Relaxed structures from a DFT study of Ga on Hf's site near the interface of amorphous HfO2 on amorphous InGaZn4O7

They can include metastable forms and reference structures, such as a clean host or a free molecule. Learned potentials proposed many of the starting structures, and made any amorphous part.

A periodic cell (Ga12Hf39In11O157Zn44, net moment 1 μB), relaxed in r2SCAN:
263
Lattice="11 0 0 0 11 0 0 0 26.5684" pbc="T T T"
O 4.382 8.602 0.175
O 10.967 7.109 0.543
O 2.934 6.49 0.689
In 1.464 2.498 0.811
O 6.772 8.957 0.931
O 9.732 9.485 0.859
Zn 0.182 10.763 1.032
Zn 7.338 7.095 1.104
O 6.17 5.533 1.317
Zn 5.906 1.774 1.416
O 1.295 4.458 1.468
Zn 2.85 8.359 1.481
O 5.153 10.967 1.53
O 1.842 9.938 1.598
In 8.004 10.499 1.57
O 10.861 1.563 2.006
Zn 4.429 6.022 1.976
Zn 3.32 0.054 2.174
Zn 10.18 7.923 2.16
O 7.807 1.429 2.297
O 2.619 1.86 2.462
Zn 5.534 9.142 2.503
O 5.416 3.21 2.596
O 8.903 4.119 2.662
Zn 6.927 4.353 2.687
Ga 9.305 2.353 2.751
O 8.436 7.249 2.772
O 4.25 7.795 2.904
Zn 1.474 5.167 3.208
O 3.453 5.412 3.617
O 7.047 9.96 3.582
Zn 0.985 1.834 3.7
In 3.732 3.204 3.725
O 0.121 6.505 3.654
O 10.248 9.169 3.913
O 3.985 10.588 4.037
In 9.054 5.701 4.103
Zn 5.788 0.235 4.386
O 1.716 3.517 4.444
Zn 8.203 8.664 4.403
O 9.956 1.881 4.499
O 7.099 4.881 4.616
Ga 3.619 7.042 4.611
O 2.187 8.348 4.587
Zn 10.129 10.942 4.697
Ga 0.398 7.957 4.771
O 5.023 2.059 5.039
O 1.255 0.297 5.099
Ga 2.723 10.03 5.175
Zn 6.358 3.366 5.455
O 8.279 7.203 5.656
O 5.039 7.375 5.74
Zn 1.05 4.681 5.914
O 10.051 4.959 5.853
Zn 9.555 3.067 6.084
Zn 6.532 6.145 6.078
O 8.902 10.434 6.111
O 2.369 6.097 6.272
O 6 10.851 6.402
Ga 1.171 1.345 6.65
O 0.087 7.957 6.587
O 7.76 2.434 6.731
Zn 4.661 1.316 6.772
Zn 5.354 8.99 6.751
Ga 7.681 0.521 6.936
O 0.441 2.987 6.936
O 5.345 4.503 6.864
O 3.265 9.484 6.9
In 9.466 6.573 7.303
O 2.844 1.134 7.405
Zn 10.167 9.582 7.358
Zn 3.715 5.317 7.467
Zn 2.002 7.683 7.554
O 0.133 0.279 7.751
O 7.624 5.543 7.945
In 6.574 3.667 8.404
O 6.339 8.369 8.363
O 5.218 2.03 8.518
Ga 2.658 10.466 8.479
Zn 0.656 3.891 8.717
O 10.682 5.571 8.712
O 7.721 0.288 8.752
O 3.511 6.913 8.843
O 9.374 8.41 8.758
O 2.613 4.167 8.87
O 1.496 9.069 8.917
Zn 3.313 2.379 9.22
Ga 0.26 0.937 9.479
Zn 4.628 8.379 9.477
Zn 5.763 0.538 9.59
In 6.714 6.489 9.565
O 4.207 10.273 9.589
O 2.066 0.787 9.845
In 7.695 9.367 9.838
O 10.772 2.62 9.89
O 5.345 4.917 10.001
In 10.886 8.936 10.282
Zn 8.259 1.377 10.414
O 7.358 3.148 10.385
In 3.296 5.514 10.437
Ga 10.263 5.915 10.437
O 10.141 10.888 10.434
O 8.415 6.161 10.836
O 6.088 8.018 10.878
O 6.899 0.009 11.091
O 4.009 2.19 11.085
O 0.515 7.123 11.067
Zn 5.568 3.388 11.363
In 3.352 0.068 11.528
Zn 8.387 4.314 11.619
O 8.942 8.924 11.558
O 10.391 4.582 11.723
Zn 10.787 2.67 11.86
O 3.711 6.966 12.034
Zn 2.1 8.061 12.044
O 1.613 9.915 12.041
O 2.249 4.662 12.081
O 9.081 1.643 12.22
Zn 9.469 10.678 12.318
Zn 2.692 2.724 12.492
Zn 8.236 7.391 12.499
O 4.715 9.809 12.542
Ga 5.15 8.019 12.578
Zn 6.361 10.815 12.943
Zn 0.527 5.65 12.976
O 5.126 4.128 13.12
O 0.934 1.915 13.257
O 3.621 0.986 13.488
O 8.15 4.145 13.534
O 6.506 7.089 13.464
O 6.438 1.695 13.623
Zn 3.484 5.215 13.576
Ga 8.18 2.306 13.742
O 9.571 6.704 13.747
O 1.393 7.337 13.676
Zn 1.073 10.929 13.741
O 10.215 10.089 14.024
Zn 6.465 5.088 14.062
Zn 10.658 8.214 14.251
O 3.001 3.315 14.419
O 7.098 9.683 14.376
Hf 4.795 2.328 14.668
O 0.038 4.583 14.66
O 4.451 8.387 14.696
Zn 4.03 10.389 14.67
O 9.161 1.411 14.969
Hf 1.109 3.033 15.119
O 2.064 10.134 15.25
Hf 2.512 7.855 15.331
Hf 9.308 5.484 15.385
O 3.111 5.949 15.376
Hf 6.529 7.884 15.527
Hf 8.657 10.382 15.472
O 7.299 5.931 15.648
O 4.763 0.785 15.996
O 5.274 3.875 15.952
O 0.554 7.976 16.019
O 8.601 8.272 15.987
O 8.418 3.829 16.181
O 0.106 1.993 16.423
O 7.501 0.668 16.556
O 2.061 3.627 16.85
O 5.322 6.578 16.933
Hf 9.031 2.121 17.012
O 6.004 9.134 17.029
Hf 3.604 4.913 17.094
O 9.845 6.072 17.215
O 2.999 8.704 17.156
Ga 1.87 10.211 17.211
O 9.622 10.19 17.249
Hf 6.747 4.603 17.413
Hf 10.218 8.087 17.488
Hf 5.852 0.159 17.653
O 2.135 0.825 17.925
Hf 4.565 7.94 18.192
O 7.428 2.831 18.273
O 10.278 3.561 18.276
Hf 1.018 2.392 18.362
O 0.68 9.324 18.422
O 10.153 1.056 18.51
O 4.99 4.248 18.475
O 3.099 6.306 18.459
O 7.663 5.792 18.774
O 4.668 9.929 18.887
O 7.368 0.157 19.059
O 8.913 8.455 19.056
O 5.13 1.538 19.185
O 2.325 3.819 19.343
Hf 9.575 5.163 19.264
O 0.333 6.865 19.346
Hf 9.2 10.512 19.493
O 5.639 7.429 19.855
Hf 4.2 3.249 20.084
Hf 1.838 5.657 20.193
Hf 7.216 2.005 20.263
Hf 1.068 8.768 20.322
O 0.655 1.989 20.437
Hf 7.658 7.635 20.374
O 8.615 3.678 20.46
O 2.392 10.329 20.492
Hf 4.375 10.965 20.536
O 8.975 1.13 20.759
O 10.951 4.7 20.791
O 2.673 7.579 20.828
O 10.811 10.269 20.934
O 8.942 6.347 21.043
O 5.914 3.398 21.113
O 3.367 1.663 21.153
O 3.644 5.058 21.235
O 8.288 9.5 21.277
O 6.155 0.526 21.43
Hf 10.049 2.721 21.502
Hf 4.69 7.307 21.696
Hf 1.585 0.732 21.757
O 4.696 9.421 21.855
O 10.956 7.927 22.038
O 6.683 7.973 22.213
O 1.423 5.865 22.376
Hf 10.217 5.863 22.555
O 7.864 2.459 22.696
O 5.816 5.841 22.655
Hf 6.555 10.043 22.721
Hf 9.9 9.801 22.79
O 10.85 1.126 22.88
O 1.771 3.223 22.915
O 1.578 9.719 22.923
Hf 6.587 4.009 22.986
O 10.322 3.872 23.198
Hf 2.994 4.64 23.183
O 3.615 7.223 23.397
Hf 1.59 7.704 23.373
O 8.306 5.42 23.538
O 4.66 3.439 23.632
O 8.296 10.806 23.557
O 2.381 0.965 23.728
O 8.887 8.172 23.739
Hf 7.113 7.047 24.109
O 5.734 0.549 24.226
Hf 0.552 2.444 24.436
O 0.028 6.707 24.482
O 6.05 8.857 24.536
Hf 7.796 1.449 24.637
O 10.773 9.669 24.706
Hf 4.071 1.843 24.843
Zn 9.149 4.072 24.924
O 2.526 5.607 24.917
Hf 1.83 10.418 24.929
O 7.184 3.503 25.002
O 9.577 2.039 25.105
O 2.179 8.412 25.209
O 5.606 6.093 25.277
O 2.397 2.871 25.541
Hf 3.916 7.147 25.5
Hf 9.88 8.083 25.619
O 0.006 4.073 25.731
O 3.651 10.987 25.741
O 8.2 7.031 25.923
O 0.84 0.843 26.034
Hf 5.552 10.156 26.072
O 7.274 0.366 26.319
Zn 5.899 4.365 26.263
O 5.073 2.579 26.39
Hf 1.101 5.627 26.396

A periodic cell (Ga12Hf39In11O157Zn44, net moment 1 μB), relaxed in r2SCAN:
263
Lattice="11 0 0 0 11 0 0 0 26.5684" pbc="T T T"
O 4.373 8.597 0.209
O 10.958 7.102 0.559
O 2.928 6.482 0.704
In 1.442 2.484 0.814
O 9.728 9.481 0.825
O 6.775 8.948 0.929
Zn 0.198 10.739 1.036
Zn 7.342 7.086 1.126
O 6.171 5.528 1.322
Zn 5.91 1.761 1.414
O 1.293 4.444 1.484
Zn 2.848 8.347 1.523
O 5.148 10.96 1.526
O 1.836 9.922 1.65
In 8.008 10.489 1.577
O 10.857 1.545 1.999
Zn 4.435 6.015 1.991
Zn 3.319 0.051 2.183
Zn 10.185 7.926 2.172
O 7.811 1.422 2.302
O 2.618 1.857 2.456
Zn 5.54 9.131 2.517
O 5.409 3.214 2.561
O 8.907 4.113 2.665
Zn 6.93 4.342 2.693
Ga 9.309 2.347 2.758
O 8.443 7.255 2.777
O 4.26 7.784 2.922
Zn 1.487 5.164 3.219
O 3.464 5.404 3.626
O 0.136 6.508 3.646
O 7.06 9.955 3.575
Zn 0.993 1.835 3.697
In 3.744 3.199 3.721
O 10.265 9.175 3.894
O 4.01 10.593 4.029
In 9.06 5.707 4.105
Zn 5.813 0.245 4.376
O 1.732 3.512 4.448
Zn 8.226 8.695 4.446
O 9.979 1.881 4.5
O 7.104 4.886 4.611
Ga 3.626 7.029 4.638
O 2.204 8.355 4.591
Zn 10.162 10.941 4.711
Ga 0.415 7.963 4.757
O 5.052 2.068 5.021
O 1.275 0.299 5.094
Ga 2.75 10.037 5.17
Zn 6.384 3.37 5.47
O 8.288 7.205 5.658
O 5.059 7.377 5.748
O 10.067 4.973 5.846
Zn 1.069 4.7 5.911
Zn 9.583 3.08 6.089
Zn 6.548 6.148 6.086
O 8.919 10.398 6.099
O 2.404 6.113 6.258
O 6.034 10.857 6.381
Ga 1.19 1.374 6.632
O 0.098 7.952 6.566
O 7.792 2.435 6.718
Zn 5.386 8.998 6.748
Zn 4.693 1.315 6.756
Ga 7.718 0.519 6.921
O 0.475 3.022 6.931
O 5.362 4.512 6.865
O 3.324 9.506 6.883
In 9.479 6.593 7.308
O 2.866 1.15 7.372
Zn 10.234 9.593 7.373
Zn 3.739 5.337 7.48
Zn 2.018 7.698 7.535
O 0.081 0.36 7.71
O 7.635 5.559 7.95
In 6.591 3.685 8.409
O 6.368 8.384 8.367
O 5.245 2.04 8.491
Ga 2.692 10.492 8.45
O 7.731 0.301 8.738
Zn 0.677 3.915 8.718
O 10.69 5.58 8.707
O 9.42 8.424 8.762
O 1.456 9.141 8.79
O 2.634 4.199 8.864
O 3.511 6.947 8.851
Zn 3.336 2.408 9.191
Ga 0.262 0.967 9.45
Zn 4.658 8.397 9.48
Zn 5.79 0.563 9.587
In 6.737 6.508 9.58
O 4.224 10.292 9.58
O 2.074 0.819 9.802
In 7.746 9.381 9.82
O 10.786 2.648 9.886
O 5.358 4.941 10.004
In 10.969 8.99 10.297
Zn 8.296 1.397 10.394
O 7.379 3.163 10.385
In 3.303 5.543 10.446
Ga 10.298 5.949 10.436
O 10.12 10.925 10.395
O 8.445 6.175 10.835
O 6.091 8.038 10.887
O 4.046 2.199 11.029
O 0.572 7.139 11.021
O 6.934 0.018 11.081
Zn 5.58 3.404 11.362
In 3.364 0.078 11.491
O 8.977 8.933 11.55
Zn 8.417 4.33 11.616
O 10.42 4.604 11.723
O 1.571 9.88 11.809
Zn 10.82 2.689 11.851
O 2.284 4.648 12.082
O 3.729 6.968 12.079
Zn 2.102 8.059 12.114
O 9.107 1.668 12.218
Zn 9.442 10.696 12.289
Zn 2.75 2.744 12.497
Zn 8.273 7.405 12.493
Ga 5.176 8.023 12.607
O 4.725 9.823 12.561
Zn 6.394 10.837 12.926
Zn 0.544 5.614 13.005
O 5.128 4.131 13.129
O 0.959 1.906 13.243
O 3.686 1.078 13.4
O 8.167 4.167 13.536
O 6.562 7.094 13.45
O 6.474 1.711 13.619
Zn 3.488 5.28 13.581
Zn 1.058 10.914 13.564
Ga 8.208 2.33 13.737
O 1.368 7.263 13.69
O 9.565 6.711 13.778
Zn 6.485 5.117 14.037
O 10.221 10.104 13.991
Zn 10.676 8.223 14.22
O 7.117 9.716 14.383
O 3.005 3.335 14.479
Hf 4.815 2.343 14.645
O 2.244 9.856 14.606
Zn 4.117 10.385 14.567
O 0.013 4.545 14.677
O 4.585 8.341 14.746
O 9.182 1.443 14.979
Hf 1.108 3.012 15.126
Hf 2.471 8.01 15.339
Hf 9.311 5.5 15.407
O 3.14 6.026 15.355
Hf 6.517 7.9 15.53
Hf 8.682 10.41 15.456
O 7.3 5.95 15.657
O 4.784 0.763 15.946
O 5.283 3.884 15.957
O 0.54 8.038 16.016
O 8.624 8.319 15.986
O 8.404 3.85 16.207
O 0.104 2.008 16.459
O 7.503 0.685 16.551
O 2.018 3.673 16.881
Hf 9.027 2.138 17.021
Hf 3.597 4.928 16.992
O 5.343 6.553 16.975
O 6.01 9.121 17.091
O 9.843 6.116 17.244
O 2.944 8.791 17.208
O 9.591 10.223 17.278
Hf 6.727 4.615 17.42
Hf 10.194 8.151 17.451
Hf 5.857 0.145 17.615
O 2.214 0.935 17.995
Hf 4.531 7.891 18.187
Ga 2.237 10.187 18.245
O 7.41 2.825 18.283
O 10.24 3.581 18.303
Hf 0.991 2.426 18.375
O 3.084 6.279 18.427
O 10.137 1.058 18.529
O 4.949 4.233 18.468
O 0.593 9.29 18.58
O 7.642 5.797 18.808
O 4.484 9.987 18.816
O 7.342 0.107 19.063
O 8.918 8.435 19.083
O 5.151 1.523 19.199
Hf 9.562 5.183 19.287
O 2.287 3.778 19.412
O 0.317 6.813 19.471
Hf 9.198 10.499 19.499
O 5.609 7.491 19.855
Hf 4.188 3.226 20.055
Hf 7.202 1.999 20.247
Hf 1.849 5.608 20.213
O 2.335 10.268 20.279
Hf 7.64 7.626 20.38
O 0.623 1.949 20.456
O 8.583 3.67 20.485
Hf 0.962 8.617 20.454
Hf 4.409 10.972 20.549
O 8.947 1.107 20.768
O 10.923 4.653 20.828
O 2.678 7.555 20.791
O 10.798 10.249 20.995
O 3.329 1.581 21.135
O 5.884 3.363 21.123
O 8.924 6.341 21.069
O 3.651 5.056 21.237
O 8.269 9.481 21.297
O 6.159 0.505 21.44
Hf 10.014 2.696 21.515
Hf 1.534 0.645 21.722
Hf 4.662 7.301 21.705
O 4.66 9.426 21.86
O 10.879 7.898 22.13
O 6.649 7.963 22.224
O 1.412 5.873 22.383
Hf 10.203 5.807 22.563
O 7.862 2.45 22.716
O 5.795 5.826 22.655
O 1.678 9.648 22.832
Hf 9.828 9.801 22.812
Hf 6.524 10.026 22.755
O 10.852 1.096 22.89
O 1.793 3.263 22.964
Hf 6.587 3.998 22.982
O 10.312 3.831 23.224
Hf 3.024 4.67 23.201
O 3.584 7.199 23.4
Hf 1.542 7.674 23.448
O 8.297 5.414 23.538
O 4.665 3.433 23.642
O 8.259 10.816 23.576
O 2.359 0.95 23.687
O 8.806 8.217 23.804
Hf 7.087 7.026 24.126
O 5.717 0.525 24.231
Hf 0.562 2.429 24.432
O 10.978 6.665 24.518
O 5.991 8.825 24.551
O 10.832 9.582 24.643
Hf 7.779 1.46 24.665
Hf 4.062 1.835 24.837
O 2.497 5.621 24.932
Hf 1.841 10.414 24.894
O 7.189 3.512 25.012
Zn 9.153 4.057 24.954
O 9.574 2.014 25.113
O 2.188 8.414 25.234
O 5.58 6.07 25.281
Hf 3.91 7.152 25.523
O 2.397 2.834 25.56
Hf 9.848 8.067 25.643
O 3.635 10.973 25.73
O 0.011 4.038 25.757
O 8.189 6.977 25.936
O 0.838 0.799 26.015
Hf 5.538 10.147 26.091
O 7.262 0.359 26.331
Zn 5.896 4.354 26.281
O 5.089 2.553 26.368
Hf 1.088 5.614 26.424

A periodic cell (Ga12Hf39In11O157Zn44, charge +1), relaxed in r2SCAN:
263
Lattice="11 0 0 0 11 0 0 0 26.5684" pbc="T T T"
O 4.364 8.577 0.189
O 10.943 7.083 0.559
O 2.917 6.454 0.685
In 1.457 2.471 0.801
O 9.718 9.47 0.831
O 6.76 8.94 0.934
Zn 0.184 10.737 1.04
Zn 7.331 7.082 1.138
O 6.165 5.521 1.319
Zn 5.904 1.752 1.415
O 1.277 4.426 1.47
Zn 2.843 8.335 1.509
O 5.143 10.951 1.521
O 1.833 9.916 1.615
In 7.997 10.481 1.578
O 10.859 1.54 1.989
Zn 4.429 6.007 1.986
Zn 3.312 0.037 2.18
Zn 10.187 7.92 2.179
O 7.81 1.418 2.293
O 2.622 1.849 2.446
Zn 5.532 9.13 2.536
O 5.409 3.209 2.555
Ga 9.31 2.343 2.748
O 8.909 4.109 2.655
Zn 6.933 4.335 2.688
O 8.441 7.252 2.779
O 4.245 7.778 2.906
Zn 1.483 5.156 3.204
O 3.459 5.399 3.617
O 0.141 6.51 3.637
O 7.057 9.953 3.578
Zn 0.992 1.833 3.688
In 3.745 3.195 3.715
O 10.267 9.175 3.894
O 4.019 10.585 4.022
In 9.065 5.7 4.098
Zn 5.817 0.253 4.376
O 1.733 3.508 4.437
Zn 8.228 8.689 4.439
O 9.981 1.881 4.492
O 7.11 4.884 4.602
Ga 3.621 7.025 4.632
O 2.208 8.359 4.59
Zn 10.166 10.942 4.707
Ga 0.419 7.964 4.754
O 5.054 2.071 5.02
O 1.284 0.302 5.092
Ga 2.757 10.039 5.17
Zn 6.389 3.372 5.465
O 8.294 7.203 5.656
O 5.065 7.383 5.728
O 10.079 4.974 5.839
Zn 1.081 4.699 5.899
Zn 9.594 3.081 6.08
Zn 6.553 6.153 6.068
O 8.931 10.406 6.104
O 2.414 6.115 6.246
O 6.044 10.866 6.382
Ga 1.202 1.377 6.629
O 0.109 7.956 6.565
O 7.801 2.443 6.719
Zn 5.402 9.003 6.723
Zn 4.704 1.323 6.758
Ga 7.729 0.527 6.92
O 0.484 3.023 6.927
O 5.381 4.523 6.864
O 3.335 9.51 6.884
In 9.495 6.591 7.297
O 2.878 1.157 7.375
Zn 10.244 9.598 7.368
Zn 3.75 5.337 7.464
Zn 2.03 7.708 7.522
O 0.105 0.358 7.716
O 7.661 5.554 7.951
O 6.389 8.391 8.348
In 6.615 3.687 8.401
Ga 2.703 10.5 8.45
O 5.259 2.052 8.494
O 7.744 0.315 8.74
Zn 0.688 3.925 8.707
O 10.702 5.59 8.708
O 3.526 6.954 8.834
O 9.436 8.431 8.766
O 1.479 9.14 8.8
O 2.646 4.207 8.858
Zn 3.348 2.416 9.188
Zn 4.672 8.408 9.433
Ga 0.281 0.978 9.451
Zn 5.808 0.57 9.58
In 6.755 6.515 9.558
O 4.241 10.3 9.582
O 2.093 0.829 9.808
In 7.765 9.393 9.809
O 10.801 2.66 9.884
O 5.371 4.959 10.006
In 10.983 8.999 10.29
Zn 8.307 1.41 10.396
O 7.396 3.18 10.396
In 3.317 5.558 10.426
Ga 10.299 5.964 10.431
O 10.14 10.938 10.403
O 8.449 6.194 10.846
O 6.105 8.049 10.859
O 4.06 2.212 11.034
O 0.578 7.147 11.031
O 6.947 0.026 11.085
Zn 5.591 3.425 11.35
In 3.39 0.082 11.487
Zn 8.422 4.352 11.627
O 8.983 8.951 11.552
O 10.425 4.628 11.733
Zn 10.829 2.709 11.84
O 1.593 9.895 11.809
O 2.307 4.661 12.073
O 3.732 6.978 12.087
Zn 2.103 8.073 12.122
O 9.121 1.686 12.225
Zn 9.459 10.709 12.286
Zn 2.764 2.75 12.483
Zn 8.271 7.43 12.49
Ga 5.201 8.024 12.544
O 4.746 9.819 12.589
Zn 6.407 10.845 12.926
Zn 0.623 5.621 12.96
O 5.167 4.142 13.132
O 0.972 1.916 13.232
O 3.709 1.083 13.402
O 6.548 7.125 13.458
Zn 1.073 10.919 13.543
O 6.495 1.708 13.632
O 8.191 4.198 13.567
Zn 3.53 5.29 13.562
Ga 8.218 2.35 13.731
O 1.346 7.285 13.697
O 9.494 6.788 13.857
O 10.231 10.133 14.006
Zn 6.496 5.156 14.067
Zn 10.673 8.243 14.281
O 7.169 9.722 14.407
O 3.02 3.348 14.466
Hf 4.83 2.36 14.633
O 0.039 4.566 14.631
O 2.246 9.865 14.604
Zn 4.116 10.403 14.58
O 4.605 8.374 14.825
O 9.169 1.48 15.003
Hf 1.116 3.022 15.092
O 3.158 6.042 15.328
Hf 2.48 8.022 15.334
Hf 9.324 5.467 15.368
Hf 6.506 7.953 15.543
Hf 8.705 10.429 15.462
O 7.34 6.038 15.683
O 5.304 3.921 15.935
O 4.805 0.789 15.952
O 0.555 8.024 16.058
O 8.351 3.872 16.209
O 8.763 8.513 16.199
O 0.092 2.086 16.458
O 7.529 0.655 16.611
O 2.032 3.685 16.86
Hf 8.988 2.182 17.026
Hf 3.603 4.95 16.969
O 5.341 6.543 16.989
O 6.008 9.126 17.132
O 9.891 6.01 17.247
O 2.96 8.787 17.189
Hf 6.705 4.652 17.418
O 9.758 10.461 17.415
Hf 5.841 0.152 17.631
Hf 10.33 7.982 17.596
O 2.211 0.923 17.97
O 10.063 0.669 18.242
Hf 4.516 7.884 18.189
Hf 1.047 2.445 18.331
O 7.396 2.854 18.307
Ga 2.304 10.18 18.267
O 10.17 3.39 18.406
O 3.062 6.284 18.411
O 4.934 4.241 18.453
O 0.685 9.239 18.607
O 7.632 5.819 18.825
O 4.414 10.008 18.812
O 7.274 0.081 19.116
O 8.883 8.435 19.056
O 5.14 1.532 19.208
Hf 9.512 5.095 19.313
O 2.273 3.794 19.387
O 0.277 6.829 19.415
Hf 9.088 10.441 19.619
O 5.586 7.484 19.856
Hf 4.176 3.241 20.048
Hf 1.827 5.622 20.197
Hf 7.173 2.011 20.293
O 2.331 10.296 20.326
O 0.611 1.893 20.375
Hf 7.618 7.58 20.36
O 8.55 3.693 20.548
Hf 0.981 8.658 20.508
Hf 4.407 10.987 20.568
O 8.956 1.154 20.705
O 10.928 4.64 20.795
O 2.669 7.544 20.785
O 8.931 6.325 21.05
O 10.754 10.239 21.01
O 3.329 1.602 21.137
O 5.857 3.394 21.117
O 3.609 5.038 21.238
O 8.235 9.46 21.314
O 6.146 0.511 21.467
Hf 10.053 2.692 21.479
Hf 1.535 0.673 21.732
Hf 4.648 7.287 21.716
O 4.657 9.421 21.853
O 10.866 7.871 22.133
O 6.641 7.937 22.217
O 1.388 5.85 22.374
Hf 10.172 5.8 22.576
O 7.779 2.414 22.7
O 5.767 5.816 22.652
O 1.62 9.624 22.827
Hf 6.51 10.001 22.766
O 10.831 1.113 22.861
O 1.733 3.196 22.891
Hf 9.836 9.769 22.853
Hf 6.556 3.99 22.996
O 10.28 3.822 23.203
Hf 2.958 4.607 23.187
O 3.571 7.225 23.403
O 8.272 5.404 23.535
Hf 1.526 7.64 23.466
O 4.627 3.413 23.63
O 8.254 10.802 23.564
O 2.361 0.916 23.686
O 8.8 8.198 23.806
Hf 7.07 7.015 24.132
O 5.699 0.506 24.238
Hf 0.521 2.416 24.433
O 10.948 6.65 24.518
O 5.997 8.819 24.546
Hf 7.753 1.442 24.652
O 10.807 9.586 24.675
Hf 4.053 1.816 24.84
O 2.453 5.624 24.89
Hf 1.832 10.398 24.909
O 7.17 3.498 25.014
Zn 9.126 4.047 24.956
O 9.552 2 25.094
O 2.159 8.396 25.245
O 5.565 6.051 25.274
O 2.374 2.849 25.515
Hf 3.894 7.129 25.516
O 10.983 4.033 25.736
Hf 9.827 8.054 25.665
O 3.619 10.965 25.744
O 8.169 6.968 25.94
O 0.828 0.802 26.006
Hf 5.528 10.134 26.1
O 7.254 0.344 26.324
Zn 5.885 4.342 26.294
O 5.066 2.545 26.37
Hf 1.069 5.599 26.417
